Relaxed structures from a DFT study of Cd on Si's site in Si (Fd-3m)

They can include metastable forms and reference structures, such as a clean host or a free molecule. Learned potentials proposed many of the starting structures, and made any amorphous part.

A periodic cell (CdSi255, net moment 2 μB), relaxed in r2SCAN:
256
Lattice="-10.8885 10.8885 10.8885 10.8885 -10.8885 10.8885 10.8885 10.8885 -10.8885" pbc="T T T"
Si 8.164 10.892 -8.155
Si 9.502 6.792 -6.791
Si 9.508 12.26 -6.781
Si 8.155 8.175 -5.431
Si 5.44 10.891 -5.44
Si 8.144 13.627 -5.442
Si 13.715 8.054 -5.338
Si 10.763 10.931 -5.319
Si 9.525 4.083 -4.081
Si 14.969 4.088 -4.084
Si 6.798 6.805 -4.079
Si 12.235 6.791 -4.057
Si 4.08 9.528 -4.081
Si 6.798 12.252 -4.076
Si 9.46 9.539 -4.016
Si 10.89 2.722 -2.722
Si 16.332 2.724 -2.722
Si 8.165 5.447 -2.721
Si 13.609 5.43 -2.702
Si 5.437 8.168 -2.716
Si 10.876 8.174 -2.711
Si 2.72 10.888 -2.72
Si 8.114 10.89 -2.67
Si 5.437 13.613 -2.719
Si 14.97 1.362 -1.362
Si 6.805 4.084 -1.361
Si 4.079 6.805 -1.36
Si 9.523 6.805 -1.354
Si 1.36 9.527 -1.359
Si 12.246 9.528 -1.355
Si 4.079 12.249 -1.357
Si 9.52 12.252 -1.354
Si 12.246 4.073 -1.348
Si 6.77 9.527 -1.326
Si 0.011 0.003 -0.002
Si 10.89 -0.001 -0.002
Si 16.331 0.002 0
Si 2.724 2.739 -0.022
Si 8.172 2.725 -0.003
Si 13.611 2.716 0.007
Si 0 5.437 0.003
Si 5.444 5.446 0
Si 10.887 5.445 0.005
Si 2.718 8.164 0.004
Si 8.16 8.167 0.006
Si -0.001 10.888 0.001
Si 5.421 10.89 0.023
Si 2.72 13.611 0.001
Si 1.385 1.372 1.341
Si 1.374 17.68 1.336
Si 9.529 -1.36 1.36
Si 6.812 1.364 1.354
Si 12.248 1.358 1.365
Si 17.693 1.36 1.363
Si -1.354 4.069 1.369
Si 4.085 4.083 1.359
Si 9.529 4.084 1.363
Si 14.97 4.083 1.362
Si 1.36 6.801 1.363
Si 6.803 6.805 1.365
Si 12.249 6.806 1.363
Si -1.357 9.528 1.366
Si 4.069 9.525 1.375
Si 9.525 9.528 1.363
Si 6.801 12.249 1.365
Si 1.359 12.25 1.362
Si -1.36 14.977 1.363
Si 4.084 14.972 1.36
Si 2.845 0.043 2.598
Si -0.106 18.943 2.617
Si 10.888 -2.719 2.724
Si 16.329 -2.72 2.722
Si 8.169 0.003 2.719
Si 13.611 -0.001 2.723
Si 0.009 2.699 2.732
Si 5.465 2.739 2.72
Si 10.889 2.722 2.724
Si 16.331 2.723 2.723
Si -2.719 5.437 2.723
Si 2.721 5.439 2.722
Si 13.61 5.445 2.723
Si 8.174 5.453 2.723
Si 0.001 8.163 2.724
Si 5.44 8.164 2.726
Si 10.89 8.17 2.723
Si -2.722 10.888 2.722
Si 2.715 10.89 2.729
Si 8.164 10.888 2.724
Si -0.001 13.611 2.722
Si 5.443 13.611 2.724
Si 2.722 16.329 2.722
Si 9.529 -4.082 4.084
Si 14.969 -4.082 4.083
Si 6.811 -1.36 4.081
Si 12.249 -1.359 4.083
Si 17.687 -1.36 4.086
Cd 1.361 -1.295 4.083
Si 4.101 1.371 4.059
Si 9.528 1.361 4.084
Si 14.97 1.361 4.083
Si 1.36 4.077 4.083
Si 6.819 4.095 4.083
Si 12.249 4.083 4.083
Si 17.679 4.095 4.084
Si -1.36 6.801 4.083
Si 4.081 6.801 4.084
Si 9.532 6.811 4.084
Si -4.082 9.527 4.083
Si 1.36 9.526 4.084
Si 6.803 9.527 4.084
Si -1.361 12.25 4.082
Si 4.082 12.25 4.085
Si 1.36 14.971 4.084
Si 10.889 -5.444 5.444
Si 16.328 -5.444 5.445
Si 8.169 -2.72 5.445
Si 13.61 -2.719 5.442
Si 5.445 0.003 5.433
Si 10.887 -0.001 5.444
Si 2.712 2.699 5.435
Si 8.166 2.723 5.444
Si 13.609 2.722 5.444
Si 0 5.439 5.444
Si 5.44 5.437 5.444
Si 10.888 5.445 5.444
Si -2.719 8.164 5.441
Si 2.72 8.163 5.443
Si 8.163 8.165 5.444
Si -5.443 10.888 5.443
Si 0.006 10.89 5.438
Si 5.443 10.888 5.445
Si -2.722 13.611 5.443
Si 2.722 13.611 5.446
Si -0.001 16.329 5.445
Si 9.527 -6.805 6.805
Si 14.969 -6.804 6.803
Si 6.807 -4.08 6.805
Si 12.248 -4.077 6.801
Si 9.528 -1.361 6.808
Si 4.1 -1.348 6.823
Si 1.337 1.371 6.825
Si 6.804 1.36 6.803
Si 12.25 1.358 6.803
Si -1.364 4.082 6.808
Si 4.074 4.069 6.797
Si 9.528 4.083 6.805
Si 14.969 4.084 6.804
Si -4.083 6.805 6.802
Si 1.361 6.801 6.804
Si 6.801 6.802 6.803
Si 12.248 6.806 6.804
Si -6.804 9.528 6.803
Si -1.348 9.525 6.792
Si 4.078 9.528 6.801
Si 9.524 9.527 6.804
Si -4.08 12.249 6.802
Si 1.361 12.25 6.805
Si 6.804 12.251 6.804
Si -2.7 10.89 8.144
Si 10.889 -8.165 8.166
Si 8.167 -5.445 8.168
Si 13.61 -5.436 8.158
Si 5.46 -2.721 8.183
Si 10.888 -2.723 8.169
Si 2.71 0.003 8.168
Si 8.167 0.002 8.167
Si -0.003 2.738 8.188
Si 5.441 2.719 8.164
Si 10.887 2.716 8.16
Si -2.723 5.445 8.167
Si 2.721 5.437 8.163
Si 8.164 5.444 8.165
Si 13.61 5.445 8.163
Si -5.439 8.167 8.161
Si 0.003 8.164 8.163
Si 5.437 8.164 8.16
Si 10.888 8.168 8.163
Si -8.163 10.891 8.163
Si 2.721 10.888 8.166
Si 8.166 10.89 8.165
Si -5.442 13.613 8.16
Si 9.529 -9.528 9.528
Si 6.806 -6.805 9.529
Si 12.25 -6.793 9.513
Si 4.082 -4.08 9.53
Si 9.529 -4.086 9.531
Si 6.817 -1.357 9.54
Si 4.081 1.36 9.527
Si 9.528 1.362 9.529
Si -4.084 4.084 9.528
Si 1.36 4.095 9.542
Si 6.804 4.083 9.527
Si 12.252 4.074 9.515
Si -6.802 6.805 9.521
Si -1.358 6.805 9.526
Si 4.081 6.803 9.524
Si 9.528 6.809 9.525
Si -4.049 9.527 9.493
Si 1.361 9.527 9.526
Si 6.793 9.531 9.516
Si -1.358 12.249 9.524
Si -6.799 12.252 9.52
Si -5.394 10.89 10.838
Si 8.168 -8.169 10.891
Si 5.445 -5.445 10.89
Si 2.721 -2.72 10.892
Si 8.173 -2.725 10.896
Si -0.004 0.003 10.892
Si 5.444 0.002 10.89
Si -2.726 2.725 10.895
Si 2.721 2.723 10.889
Si 8.166 2.724 10.889
Si -5.444 5.447 10.888
Si 5.442 5.444 10.887
Si 10.889 5.431 10.869
Si 0 5.452 10.897
Si -8.155 8.175 10.878
Si -2.717 8.167 10.883
Si 2.721 8.165 10.886
Si 8.15 8.167 10.873
Si -4.077 6.805 12.246
Si -6.74 9.539 12.183
Si 4.081 9.527 12.247
Si 9.509 9.541 12.232
Si 6.808 -4.086 12.252
Si 4.085 -1.361 12.251
Si 1.361 1.361 12.251
Si 6.806 1.362 12.251
Si -1.36 4.084 12.252
Si 4.082 4.083 12.251
Si 1.361 6.811 12.255
Si 6.803 6.809 12.25
Si 5.446 -2.723 13.611
Si 2.721 -0.001 13.61
Si 0 2.722 13.612
Si 5.437 2.716 13.61
Si -2.719 5.445 13.61
Si 2.721 5.445 13.611
Si 8.146 5.431 13.612
Si -5.434 8.175 13.599
Si 4.078 -4.078 14.971
Si 1.361 -1.359 14.972
Si -1.359 1.358 14.971
Si 4.08 1.358 14.973
Si -4.071 4.074 14.969
Si 1.36 4.083 14.972
Si 6.792 4.074 14.975
Si -6.781 6.792 14.959
Si 5.435 -5.436 16.333
Si 2.72 -2.719 16.333
Si 0 -0.001 16.333
Si -2.716 2.716 16.334
Si 2.72 2.722 16.332
Si -5.425 5.431 16.332
Si 1.36 1.362 17.693
Si 1.363 -1.36 20.41

A periodic cell (CdSi255, charge -1, net moment 1 μB), relaxed in r2SCAN:
256
Lattice="-10.8885 10.8885 10.8885 10.8885 -10.8885 10.8885 10.8885 10.8885 -10.8885" pbc="T T T"
Si 9.528 9.529 -9.529
Si 10.899 8.177 -8.168
Si 8.166 10.888 -8.167
Si 9.545 6.823 -6.806
Si 5.448 5.445 -5.441
Si 10.891 5.447 -5.444
Si 8.168 8.169 -5.445
Si 8.163 13.611 -5.447
Si 4.079 4.096 -4.07
Si 9.531 4.085 -4.081
Si 6.805 6.808 -4.082
Si 12.249 6.807 -4.083
Si 9.523 9.529 -4.084
Si 6.787 12.249 -4.101
Si 4.081 14.97 -4.08
Si 5.448 2.725 -2.721
Si 10.891 2.722 -2.719
Si 8.167 5.446 -2.72
Si 13.608 5.435 -2.731
Si 2.725 5.455 -2.711
Si 5.444 8.168 -2.719
Si 10.888 8.169 -2.722
Si 2.722 10.887 -2.722
Si 8.139 10.891 -2.748
Si 5.442 13.61 -2.724
Si 2.719 16.307 -2.695
Si 14.973 1.361 -1.361
Si 6.805 4.084 -1.358
Si 12.249 4.083 -1.36
Si 4.082 6.813 -1.353
Si 9.527 6.808 -1.358
Si 14.963 6.796 -1.37
Si 1.36 9.526 -1.361
Si 6.805 9.528 -1.361
Si 4.083 12.247 -1.36
Si 9.49 12.246 -1.397
Si 6.802 14.973 -1.362
Si 9.545 1.36 -1.343
Si 1.361 14.954 -1.343
Si 5.443 0.001 -0.003
Si 10.899 -0.001 0.011
Si 16.326 0 0.006
Si 2.721 2.722 -0.004
Si 8.168 2.721 0.002
Si 13.612 2.723 0
Si 5.444 5.447 0.002
Si 10.888 5.444 0.003
Si 2.722 8.172 0.006
Si 8.171 8.172 0.006
Si 13.592 8.157 -0.009
Si -0.001 10.887 0
Si 5.447 10.889 0.001
Si 10.847 10.914 -0.038
Si 2.723 13.599 0.011
Si 0.001 16.331 0.002
Si 4.08 -1.358 1.359
Si 9.528 -1.363 1.363
Si 14.968 -1.363 1.364
Si 1.361 1.361 1.358
Si 6.803 1.359 1.361
Si 12.254 1.362 1.367
Si 17.694 1.361 1.36
Si -1.357 4.078 1.36
Si 4.081 4.082 1.359
Si 9.523 4.082 1.363
Si 14.969 4.085 1.363
Si 1.36 6.805 1.36
Si 6.806 6.805 1.361
Si 12.236 6.806 1.374
Si -1.363 9.529 1.363
Si 4.085 9.531 1.364
Si 9.539 9.53 1.364
Si 1.36 12.245 1.367
Si 6.809 12.25 1.361
Si -1.36 14.975 1.363
Si 4.085 14.971 1.363
Si 1.363 17.695 1.361
Si 5.438 -2.717 2.722
Si 16.331 -2.725 2.723
Si 2.72 0.001 2.721
Si 8.166 -0.001 2.722
Si 13.609 -0.001 2.724
Si 0.002 2.719 2.722
Si 5.433 2.711 2.721
Si 10.888 2.723 2.723
Si 16.332 2.723 2.721
Si -2.714 5.435 2.724
Si 2.722 5.444 2.721
Si 8.139 5.418 2.725
Si 13.608 5.445 2.725
Si 10.847 8.129 2.748
Si -0.001 8.166 2.72
Si 5.447 8.167 2.723
Si -2.723 10.891 2.725
Si 2.723 10.89 2.724
Si 8.172 10.887 2.721
Si -0.001 13.611 2.724
Si 5.447 13.611 2.723
Si 2.723 16.333 2.722
Si -2.697 16.359 2.725
Si 4.084 -4.084 4.084
Si 1.365 -1.356 4.084
Si 6.805 -1.363 4.084
Si 12.249 -1.364 4.083
Si 17.692 -1.362 4.081
Si -1.362 1.361 4.083
Si 4.077 1.356 4.084
Si 9.527 1.36 4.083
Si 14.966 1.362 4.078
Si -4.085 4.083 4.084
Si 1.361 4.083 4.083
Si 6.787 4.065 4.083
Si 12.245 4.084 4.087
Si -1.361 6.807 4.084
Si 4.083 6.807 4.081
Si 9.49 6.77 4.08
Si 14.958 6.806 4.096
Si 12.187 9.404 4.145
Si -4.084 9.54 4.096
Si 1.36 9.533 4.078
Si 6.809 9.528 4.084
Si 4.086 12.249 4.083
Si -1.363 12.253 4.087
Si -4.048 15.008 4.08
Si 1.361 14.972 4.083
Si 2.723 -2.722 5.445
Si 8.168 -2.725 5.444
Si 13.61 -2.726 5.445
Si 0 0.001 5.445
Si 5.444 -0.002 5.445
Si 10.891 0 5.441
Si 16.321 -0.001 5.433
Si 2.72 2.722 5.445
Si 8.163 2.719 5.444
Si 13.609 2.723 5.444
Si 0 5.447 5.441
Si 5.442 5.442 5.443
Si 10.883 5.442 5.45
Si 16.329 5.444 5.444
Si -2.723 8.169 5.444
Si 2.723 8.177 5.433
Si 8.164 8.162 5.448
Si -0.001 10.89 5.444
Si 5.447 10.889 5.445
Si 10.886 10.853 5.447
Si -2.721 13.616 5.45
Si 2.722 13.608 5.441
Si 13.584 8.129 5.485
Si -5.407 10.914 5.485
Si 6.804 -4.082 6.808
Si 12.248 -4.09 6.803
Si 4.081 -1.359 6.807
Si 9.532 -1.363 6.8
Si 14.97 -1.363 6.804
Si 1.357 1.365 6.807
Si 6.804 1.361 6.805
Si 12.249 1.36 6.806
Si -1.364 4.085 6.801
Si 4.081 4.087 6.804
Si 9.525 4.079 6.807
Si -4.086 6.808 6.805
Si 1.361 6.823 6.788
Si 6.802 6.805 6.807
Si 12.252 6.77 6.842
Si -1.36 9.529 6.809
Si 4.085 9.529 6.804
Si 9.513 9.531 6.819
Si -4.048 12.246 6.842
Si 1.361 12.249 6.806
Si 6.811 12.25 6.803
Si 4.084 14.967 6.8
Si 2.719 5.471 8.141
Si 8.169 -5.447 8.164
Si 5.44 -2.719 8.171
Si 10.888 -2.725 8.164
Si 2.719 0.002 8.167
Si 8.175 0.002 8.158
Si -0.006 2.728 8.165
Si 5.441 2.722 8.167
Si 10.888 2.719 8.169
Si -2.725 5.446 8.165
Si 8.164 5.443 8.169
Si -5.45 8.172 8.161
Si 0.001 8.168 8.165
Si 5.442 8.166 8.169
Si 10.885 8.162 8.168
Si -2.697 10.891 8.193
Si 2.723 10.888 8.167
Si 8.154 10.885 8.178
Si 5.447 13.61 8.164
Si 6.804 -6.802 9.528
Si 12.248 -6.808 9.521
Si 9.524 -4.082 9.528
Si 6.814 -1.353 9.518
Si 1.348 -1.348 9.528
Si 4.07 1.374 9.528
Si 9.527 1.361 9.529
Si 1.364 4.12 9.492
Si 6.802 4.083 9.53
Si -6.806 6.805 9.527
Si -1.363 6.808 9.527
Si 4.083 6.805 9.527
Si 9.526 6.805 9.53
Si -4.083 9.527 9.527
Si 1.363 9.527 9.529
Si 6.797 9.528 9.536
Si -6.806 12.25 9.523
Si 8.168 -8.167 10.886
Si 5.44 -5.439 10.892
Si 10.888 -5.447 10.886
Si 8.161 -2.719 10.892
Si 5.454 0.018 10.879
Si -2.724 2.725 10.884
Si 8.166 2.722 10.891
Si 2.696 2.763 10.851
Si -5.447 5.447 10.888
Si -0.004 5.445 10.884
Si 5.438 5.439 10.894
Si -8.168 8.167 10.886
Si -2.725 8.168 10.888
Si 2.721 8.163 10.89
Si 8.163 8.166 10.891
Si 1.299 1.423 12.126
Si 4.178 -1.456 12.154
Si 1.36 6.801 12.25
Si 6.805 6.805 12.25
Si 6.814 -4.092 12.258
Si 6.805 1.374 12.262
Si -1.375 4.096 12.253
Si 4.08 4.071 12.252
Si -4.092 6.813 12.25
Si 5.453 -2.732 13.629
Si -0.002 2.724 13.576
Si 5.482 2.763 13.637
Si 2.723 5.438 13.609
Si -2.734 5.455 13.607
Si -0.001 8.162 13.611
Cd 2.681 0.04 13.651
Si -1.337 1.35 14.96
Si 4.207 1.423 15.034
Si -4.077 4.081 14.973
Si 1.372 4.058 14.96
Si -1.359 6.798 14.973
Si 4.083 6.801 14.972
Si -2.707 2.711 16.322
Si 2.757 2.724 16.335
Si -5.442 5.442 16.333
Si 0.01 5.429 16.322
Si 4.08 -1.359 17.682
Si 1.372 1.349 17.669
Si -1.356 4.078 17.688
Si 2.723 -0.001 19.049
Si 0.01 2.711 19.04
Si 1.36 -1.361 20.412
Si -1.359 1.362 20.409
Si -0.001 0 21.773

A periodic cell (CdSi255, charge -2), relaxed in r2SCAN:
256
Lattice="-10.8885 10.8885 10.8885 10.8885 -10.8885 10.8885 10.8885 10.8885 -10.8885" pbc="T T T"
Si 9.527 9.528 -9.528
Si 10.897 8.176 -8.166
Si 8.165 10.888 -8.166
Si 9.541 6.82 -6.806
Si 6.803 9.526 -6.806
Si 5.446 5.441 -5.44
Si 10.89 5.448 -5.442
Si 8.169 8.169 -5.442
Si 8.161 13.612 -5.446
Si 4.072 4.108 -4.058
Si 9.527 4.083 -4.082
Si 6.804 6.806 -4.082
Si 12.248 6.806 -4.079
Si 4.081 9.526 -4.083
Si 9.527 9.527 -4.079
Si 6.789 12.248 -4.097
Si 4.082 14.975 -4.083
Si 5.446 2.725 -2.724
Si 10.89 2.724 -2.718
Si 8.169 5.448 -2.718
Si 13.614 5.423 -2.742
Si 2.725 5.465 -2.701
Si 5.445 8.169 -2.718
Si 10.896 8.175 -2.711
Si 2.721 10.888 -2.722
Si 8.144 10.893 -2.743
Si 5.441 13.612 -2.725
Si 2.716 16.312 -2.701
Si 14.97 1.362 -1.36
Si 6.804 4.083 -1.36
Si 12.248 4.087 -1.36
Si 9.53 6.809 -1.356
Si 14.961 6.781 -1.385
Si 1.358 9.528 -1.36
Si 6.808 9.527 -1.36
Si 4.083 12.249 -1.36
Si 9.501 12.24 -1.385
Si 9.541 1.36 -1.346
Si 4.081 6.82 -1.346
Si 1.361 14.957 -1.346
Si 10.897 0 0.01
Si 16.322 0 0.01
Si 2.722 2.721 -0.004
Si 8.169 2.724 0.003
Si 13.611 2.726 0.001
Si 0.001 5.441 -0.001
Si 5.445 5.448 0.003
Si 10.896 5.454 0.009
Si 2.721 8.176 0.01
Si 8.175 8.175 0.009
Si 5.447 10.89 0.001
Si 2.721 13.601 0.01
Si -0.003 16.329 0.003
Si 4.078 -1.357 1.359
Si 9.527 -1.363 1.362
Si 14.966 -1.364 1.366
Si 1.364 1.356 1.359
Si 6.803 1.36 1.36
Si 12.253 1.364 1.366
Si 17.692 1.362 1.362
Si -1.348 4.068 1.362
Si 4.081 4.082 1.36
Si 9.527 4.087 1.362
Si 14.97 4.09 1.362
Si 1.358 6.806 1.362
Si 6.808 6.806 1.362
Si 12.253 6.825 1.366
Si 4.085 9.532 1.366
Si 9.546 9.532 1.366
Si 1.357 12.245 1.366
Si 6.811 12.249 1.361
Si 4.083 14.971 1.362
Si 1.361 17.694 1.36
Si 5.433 -2.712 2.723
Si 2.721 0 2.723
Si 8.165 0 2.723
Si 13.609 0 2.723
Si 0.008 2.712 2.723
Si 5.433 2.712 2.723
Si 10.888 2.726 2.724
Si 16.331 2.726 2.721
Si -2.703 5.423 2.718
Si 2.721 5.444 2.723
Si 8.144 5.423 2.727
Si 13.609 5.454 2.723
Si -0.005 8.167 2.721
Si 5.447 8.167 2.724
Si 2.721 10.888 2.723
Si 8.175 10.888 2.723
Si -0.005 13.61 2.724
Si 5.447 13.61 2.721
Si 2.721 16.333 2.723
Si -2.703 16.353 2.727
Si 10.868 8.147 2.755
Si 4.081 -4.083 4.085
Si 1.364 -1.357 4.086
Si 6.803 -1.36 4.085
Si 12.253 -1.364 4.079
Si -1.362 1.36 4.085
Si 4.077 1.356 4.086
Si 9.527 1.362 4.083
Si 14.966 1.364 4.079
Si -4.085 4.087 4.083
Si 1.361 4.082 4.085
Si 6.789 4.068 4.083
Si 12.248 4.09 4.084
Si -1.366 6.806 4.084
Si 4.083 6.806 4.083
Si 9.501 6.78 4.074
Si 1.357 9.532 4.079
Si 6.811 9.527 4.084
Si -1.369 12.249 4.084
Si 4.085 12.245 4.079
Si -4.06 14.996 4.074
Si 1.358 14.971 4.083
Si 12.179 9.458 4.153
Si 2.722 -2.721 5.449
Si 8.169 -2.724 5.442
Si 13.611 -2.726 5.444
Si -0.001 0.001 5.449
Si 5.442 -0.002 5.449
Si 10.897 0 5.435
Si 16.322 0 5.435
Si 2.719 2.721 5.449
Si 8.161 2.72 5.447
Si 13.608 2.726 5.444
Si -0.003 5.448 5.442
Si 5.441 5.441 5.447
Si 10.884 5.447 5.448
Si -2.734 8.175 5.436
Si 2.721 8.176 5.435
Si 8.168 8.163 5.448
Si -0.005 10.89 5.444
Si 5.447 10.887 5.444
Si -2.726 13.614 5.448
Si 2.721 13.601 5.435
Si 5.445 16.329 5.442
Si 13.577 8.147 5.464
Si -5.426 10.92 5.464
Si 10.868 10.856 5.464
Si 6.804 -4.084 6.805
Si 12.248 -4.087 6.805
Si 4.082 -1.361 6.812
Si 9.541 -1.36 6.791
Si 1.36 1.361 6.812
Si 6.804 1.361 6.809
Si 12.249 1.362 6.805
Si -1.363 4.083 6.805
Si 4.082 4.083 6.809
Si 9.526 4.082 6.806
Si -4.088 6.809 6.802
Si 1.361 6.82 6.791
Si 6.803 6.805 6.806
Si 12.258 6.781 6.83
Si -1.366 9.527 6.805
Si 4.083 9.528 6.805
Si 9.502 9.537 6.83
Si -4.06 12.24 6.831
Si 1.358 12.249 6.805
Si 6.808 12.249 6.805
Si 4.081 14.957 6.791
Si 8.186 -0.005 8.146
Si 2.716 5.465 8.146
Si 8.168 -5.448 8.163
Si 5.446 -2.726 8.169
Si 10.89 -2.724 8.163
Si 2.721 0 8.177
Si -0.005 2.725 8.169
Si 5.434 2.713 8.177
Si 10.885 2.72 8.171
Si -2.727 5.448 8.163
Si 8.162 5.441 8.17
Si -5.454 8.175 8.157
Si -0.003 8.169 8.163
Si 5.441 8.164 8.171
Si 10.884 8.163 8.164
Si -2.703 10.893 8.188
Si 2.721 10.888 8.167
Si 8.144 10.884 8.188
Si 5.445 13.608 8.163
Si 6.804 -6.806 9.528
Si 12.248 -6.806 9.524
Si 9.527 -4.084 9.528
Si 1.364 -1.356 9.548
Si 6.828 -1.352 9.503
Si 4.077 1.356 9.548
Si 9.522 1.361 9.528
Si -4.085 4.083 9.528
Si 1.369 4.108 9.503
Si 6.8 4.079 9.532
Si -6.807 6.806 9.524
Si -1.362 6.806 9.528
Si 4.082 6.801 9.528
Si 9.526 6.805 9.529
Si -4.085 9.527 9.524
Si 1.361 9.526 9.529
Si 6.789 9.528 9.543
Si -6.807 12.249 9.521
Si 8.169 -8.169 10.887
Si 5.446 -5.442 10.886
Si 2.753 -2.741 10.87
Si 8.162 -2.726 10.886
Si -0.021 0.032 10.87
Si 5.462 -0.032 10.87
Si 10.883 -0.002 10.89
Si -2.721 2.725 10.886
Si 2.689 2.741 10.87
Si 8.155 2.713 10.898
Si -5.448 5.448 10.887
Si -0.005 5.441 10.886
Si 5.434 5.434 10.898
Si -8.169 8.167 10.885
Si -2.727 8.169 10.887
Si 2.719 8.162 10.89
Si 8.162 8.164 10.891
Si -5.446 10.89 10.885
Si 4.151 -1.431 12.181
Si 1.29 1.43 12.181
Si 6.829 -4.108 12.26
Si 9.519 -1.361 12.25
Si 6.784 1.356 12.255
Si -1.387 4.108 12.26
Si 4.077 4.063 12.255
Si 9.523 4.083 12.25
Si -4.099 6.82 12.251
Si 1.36 6.798 12.25
Si 6.804 6.801 12.25
Si 5.462 -2.741 13.579
Cd 2.721 0 13.611
Si 8.155 0 13.611
Si -0.02 2.741 13.579
Si 5.462 2.741 13.643
Si 2.721 5.434 13.611
Si -2.744 5.465 13.606
Si 0 8.162 13.61
Si 5.442 8.162 13.613
Si 4.077 -4.063 14.967
Si 6.784 -1.356 14.967
Si -1.342 1.356 14.967
Si 4.151 1.43 15.042
Si -4.081 4.083 14.972
Si 1.365 4.063 14.967
Si -1.362 6.801 14.972
Si 4.082 6.798 14.972
Si 5.434 -5.434 16.324
Si -2.713 2.713 16.324
Si 0.008 5.434 16.324
Si 2.753 2.741 16.352
Si 4.077 -1.356 17.674
Si 1.365 1.356 17.674
Si -1.358 4.079 17.69
Si 2.721 0 19.045
Si 0.007 2.713 19.045
Si 1.36 -1.361 20.41
Si -1.362 1.361 20.413
Si 0 -0.002 21.773
